Relaxed surfaces of SrGeN2 (I-42d)

Miller indices refer to the conventional cell with roughly a = 5.6 Å, c = 7.3 Å. A slab's termination, or an adsorbate's site, needn't be the most stable one. Unless it was free, the lattice is the bulk crystal's, which may come from another functional.

A (110) slab (6 Ge, 12 N and 6 Sr atoms), relaxed in r2SCAN:
24
Lattice="5.3727 0 0 -0.5614 5.3433 0 0 0 26.179" pbc="T T F"
N 5.135 1.797 7.714
Sr 2.283 2.511 7.82
Ge 0.108 0.235 8.421
N 1.18 4.752 8.57
N 3.882 4.969 9.784
Sr 5.07 2.77 10.085
Ge 2.088 5.316 10.115
N 2.086 1.737 10.425
N 1.777 4.395 11.707
Sr 5.354 0.035 12.135
Ge 2.354 2.652 12.069
N 4.122 2.226 12.521
N 1.435 2.226 13.658
Sr 2.668 0.035 14.044
Ge 5.041 2.652 14.109
N 4.464 4.395 14.472
N 4.773 1.737 15.754
Sr 2.383 2.77 16.094
Ge 4.775 5.316 16.064
N 1.195 4.969 16.395
N 3.867 4.752 17.609
Ge 2.795 0.235 17.758
Sr 4.97 2.511 18.359
N 2.448 1.797 18.465

A (101) slab (12 Ge, 24 N and 12 Sr atoms), relaxed in r2SCAN with the first 18 atoms held:
48
Lattice="5.6465 0 0 0 9.1424 0 0 0 28.7225" pbc="T T F"
N 3.671 0.589 12.141
N 0.848 5.16 12.141
Sr 2.823 3.581 12.696
Sr 0 8.153 12.696
N 1.412 1.654 13.694
N 4.235 6.226 13.694
Ge 2.823 0.424 13.806
Ge 0 4.995 13.806
N 4.799 3.416 14.361
N 1.975 7.988 14.361
Ge 0 1.838 14.916
Ge 2.823 6.409 14.916
N 4.235 0.607 15.028
N 1.412 5.178 15.028
Sr 2.823 3.252 16.027
Sr 0 7.823 16.027
N 0.848 1.673 16.582
N 3.671 6.244 16.582
N 3.622 4.147 7.742
Sr 0.087 3.063 8.121
Sr 3.053 6.495 8.08
N 1.411 5.114 9.287
N 4.676 0.884 9.425
Ge 2.885 3.867 9.373
Ge 0.076 8.581 9.626
N 1.833 8.508 10.005
N 2.059 2.367 10.111
N 4.872 7.055 10.056
Ge 2.996 0.816 10.369
Ge 0.038 5.381 10.474
N 4.204 4.277 10.678
Sr 2.843 6.671 11.527
Sr 5.643 2.331 11.575
Sr 2.82 9.074 17.148
Sr 0.02 4.733 17.196
N 1.38 7.127 18.044
Ge 2.861 6.023 18.248
Ge 0.173 1.446 18.354
N 4.882 9.037 18.611
N 4.656 2.896 18.717
N 2.048 4.35 18.666
Ge 2.899 2.824 19.097
N 1.853 1.377 19.298
Ge 0.062 7.537 19.349
N 4.235 6.29 19.436
Sr 0.23 4.909 20.642
Sr 2.91 8.341 20.602
N 0.799 7.257 20.981

A (301) slab (24 Ge, 48 N and 24 Sr atoms), relaxed in r2SCAN with the first 40 atoms held:
96
Lattice="5.6465 0 0 0 22.2976 0 0 0 26.3248" pbc="T T F"
Sr 0 5.526 11.204
Sr 2.823 16.675 11.204
N 1.412 2.703 11.342
N 4.235 13.852 11.342
N 4.799 0.821 11.432
N 1.975 11.97 11.432
N 4.235 10.088 11.522
N 1.412 21.237 11.522
Sr 2.823 7.265 11.659
Sr 0 18.414 11.659
Ge 0 9.004 12.115
Ge 2.823 20.153 12.115
N 3.671 4.299 12.342
N 0.848 15.448 12.342
Ge 2.823 10.743 12.57
Ge 0 21.892 12.57
Sr 2.823 1.333 13.025
Sr 0 12.482 13.025
N 1.412 9.659 13.162
N 4.235 20.808 13.162
N 1.412 5.895 13.343
N 4.799 7.777 13.253
N 4.235 17.044 13.343
N 1.975 18.926 13.253
Sr 0 3.072 13.48
Sr 2.823 14.221 13.48
Ge 2.823 4.811 13.935
Ge 0 15.96 13.935
N 0.848 0.106 14.163
N 3.671 11.255 14.163
Ge 0 6.55 14.391
Ge 2.823 17.699 14.391
Sr 2.823 8.289 14.846
Sr 0 19.438 14.846
N 4.235 5.466 14.983
N 1.412 16.615 14.983
N 1.975 3.584 15.073
N 4.799 14.733 15.073
N 4.235 1.702 15.164
N 1.412 12.851 15.164
N 1.566 20.56 5.56
N 1.335 20.667 6.624
N 4.454 18.71 7.861
Sr 3.086 14.848 7.974
Sr 0.226 4.09 8.125
N 2.001 7.646 8.106
Ge 0.025 17.403 8.446
N 5.485 9.638 8.494
N 0.61 1.138 8.736
Ge 3.018 6.335 8.686
N 3.405 12.545 8.689
N 4.814 6.37 8.802
Ge 0.318 7.952 8.905
Sr 2.998 9.968 8.925
Ge 3.126 18.877 9.046
Sr 0.156 20.961 9.298
N 1.453 18.292 9.366
Sr 2.934 0.911 9.503
Sr 0.051 11.894 9.49
N 4.291 3.123 9.728
N 2.099 5.105 9.693
N 4.819 16.359 9.742
N 1.481 14.423 9.756
Ge 0.049 1.928 10.285
Ge 2.827 13.141 10.32
N 3.753 19.65 10.55
N 0.694 8.007 10.728
Ge 2.879 3.779 10.761
Ge 0.008 14.964 10.752
Sr 5.638 9.927 15.28
Sr 2.834 21.249 15.356
Ge 0.01 0.607 15.736
Ge 2.838 11.73 15.731
N 0.801 7.319 15.88
N 3.685 18.225 16.003
Ge 2.841 2.441 16.183
Ge 0.01 13.564 16.207
N 1.481 1.181 16.781
N 1.986 10.43 16.816
N 4.242 12.386 16.772
Sr 0.044 3.655 16.901
N 4.82 21.641 16.867
Sr 2.875 14.559 17.039
Sr 0.034 16.7 17.049
N 1.414 19.761 16.99
Sr 2.943 5.691 17.295
N 4.62 9.069 17.537
Ge 0.134 7.436 17.65
Ge 2.878 18.758 17.553
N 3.435 3.162 17.771
Ge 2.837 9.149 17.816
N 0.543 14.354 17.769
Ge 0.43 20.949 18.046
Sr 0.092 11.346 18.364
Sr 3.207 0.809 18.544
N 1.822 7.856 18.478

A (102) slab (14 Ge, 28 N and 14 Sr atoms), relaxed in r2SCAN with the first 24 atoms held:
56
Lattice="5.6465 0 0 0 13.3877 0 0 0 25.1035" pbc="T T F"
N 4.235 6.011 10.733
Sr 0 0.515 11.035
N 3.671 2.188 11.035
Sr 0 3.862 11.035
Ge 0 7.209 11.035
N 4.799 8.882 11.035
Ge 0 10.556 11.035
N 4.235 11.753 11.338
N 1.412 10.323 12.249
Ge 2.823 1.48 12.552
Sr 2.823 4.827 12.552
N 0.848 6.501 12.552
Sr 2.823 8.174 12.552
Ge 2.823 11.521 12.552
N 1.975 13.195 12.552
N 1.412 2.678 12.855
N 4.235 1.248 13.765
Ge 0 2.446 14.068
N 4.799 4.119 14.068
Ge 0 5.793 14.068
Sr 0 9.14 14.068
N 3.671 10.813 14.068
Sr 0 12.486 14.068
N 4.235 6.991 14.371
Sr 5.456 8.697 7.839
N 4.017 10.753 7.813
Sr 5.611 5.407 8.112
N 3.752 7.092 8.056
N 4.895 0.195 8.31
Ge 5.591 1.826 8.305
Ge 5.292 11.821 8.281
N 4.494 3.218 8.489
N 1.55 1.747 9.082
Sr 2.732 12.937 9.348
Ge 2.868 6.281 9.443
Ge 2.889 2.987 9.488
Sr 2.79 9.467 9.507
N 0.883 11.223 9.487
N 2.012 4.591 9.586
N 1.322 7.389 9.71
N 1.322 5.613 15.394
N 2.012 8.411 15.517
N 0.883 1.779 15.616
Sr 2.79 3.534 15.596
Ge 2.889 10.014 15.615
Ge 2.868 6.721 15.66
Sr 2.732 0.064 15.756
N 1.55 11.255 16.021
N 4.494 9.784 16.614
Ge 5.292 1.18 16.823
Ge 5.591 11.175 16.799
N 4.895 12.807 16.794
N 3.752 5.909 17.047
Sr 5.611 7.594 16.992
N 4.017 2.248 17.29
Sr 5.456 4.305 17.265
